Relaxed crystal structures

La2MgNi16 (R3m), relaxed in r2SCAN:
{"group": "R3m", "cell": {"a": 8.389, "c": 12.143}, "sites": [["La", "3a", 0, 0, 0], ["La", "3a", 0, 0, 0.3103], ["Mg", "3a", 0, 0, 0.5682], ["Ni", "3a", 0, 0, 0.7633], ["Ni", "9b", 0.164, 0.836, 0.8348], ["Ni", "9b", 0.1681, 0.8319, 0.1493], ["Ni", "9b", 0.1689, 0.8311, 0.4915], ["Ni", "18c", 0.0405, 0.3741, 0.326]]}

Ta2NiBe16 (R3m), relaxed in r2SCAN:
{"group": "R3m", "cell": {"a": 7.374, "c": 10.713}, "sites": [["Ta", "3a", 0, 0, 0], ["Ta", "3a", 0, 0, 0.3196], ["Ni", "3a", 0, 0, 0.5641], ["Be", "3a", 0, 0, 0.7632], ["Be", "9b", 0.1649, 0.8351, 0.1494], ["Be", "9b", 0.1663, 0.8337, 0.4942], ["Be", "9b", 0.1694, 0.8306, 0.8391], ["Be", "18c", 0.0421, 0.3753, 0.3258]]}

LiSr2Ni16 (R3m), relaxed in r2SCAN:
{"group": "R3m", "cell": {"a": 8.411, "c": 11.983}, "sites": [["Li", "3a", 0, 0, 0.0008], ["Sr", "3a", 0, 0, 0.246], ["Sr", "3a", 0, 0, 0.5573], ["Ni", "3a", 0, 0, 0.8101], ["Ni", "9b", 0.1631, 0.8369, 0.7351], ["Ni", "9b", 0.164, 0.836, 0.079], ["Ni", "9b", 0.1711, 0.8289, 0.3907], ["Ni", "18c", -0.0002, 0.2858, 0.9021]]}

La2Ni16Ga (R3m), relaxed in r2SCAN:
{"group": "R3m", "cell": {"a": 8.357, "c": 12.141}, "sites": [["La", "3a", 0, 0, 0], ["La", "3a", 0, 0, 0.3107], ["Ni", "3a", 0, 0, 0.5529], ["Ni", "9b", 0.1635, 0.8365, 0.8285], ["Ni", "9b", 0.1672, 0.8328, 0.485], ["Ni", "9b", 0.1694, 0.8306, 0.1412], ["Ni", "18c", -0.0002, 0.2893, 0.6506], ["Ga", "3a", 0, 0, 0.7444]]}

Sr2MgNi16 (R3m), relaxed in r2SCAN:
{"group": "R3m", "cell": {"a": 8.435, "c": 12.096}, "sites": [["Sr", "3a", 0, 0, 0], ["Sr", "3a", 0, 0, 0.305], ["Mg", "3a", 0, 0, 0.559], ["Ni", "3a", 0, 0, 0.7557], ["Ni", "9b", 0.1621, 0.8379, 0.8323], ["Ni", "9b", 0.1688, 0.8312, 0.1448], ["Ni", "9b", 0.1699, 0.8301, 0.4884], ["Ni", "18c", 0.0446, 0.3783, 0.3224]]}

Ca2MgNi16 (R3m), relaxed in r2SCAN:
{"group": "R3m", "cell": {"a": 8.312, "c": 11.999}, "sites": [["Ca", "3a", 0, 0, 0], ["Ca", "3a", 0, 0, 0.3068], ["Mg", "3a", 0, 0, 0.5603], ["Ni", "3a", 0, 0, 0.7592], ["Ni", "9b", 0.1646, 0.8354, 0.8354], ["Ni", "9b", 0.1665, 0.8335, 0.1454], ["Ni", "9b", 0.1702, 0.8298, 0.4906], ["Ni", "18c", 0.0385, 0.372, 0.3243]]}

Y2MgNi16 (R3m), relaxed in r2SCAN:
{"group": "R3m", "cell": {"a": 8.27, "c": 12.021}, "sites": [["Y", "3a", 0, 0, 0], ["Y", "3a", 0, 0, 0.3111], ["Mg", "3a", 0, 0, 0.5691], ["Ni", "3a", 0, 0, 0.7662], ["Ni", "9b", 0.1661, 0.8339, 0.8356], ["Ni", "9b", 0.1659, 0.8341, 0.1485], ["Ni", "9b", 0.1689, 0.8311, 0.4917], ["Ni", "18c", 0.0332, 0.3666, 0.326]]}
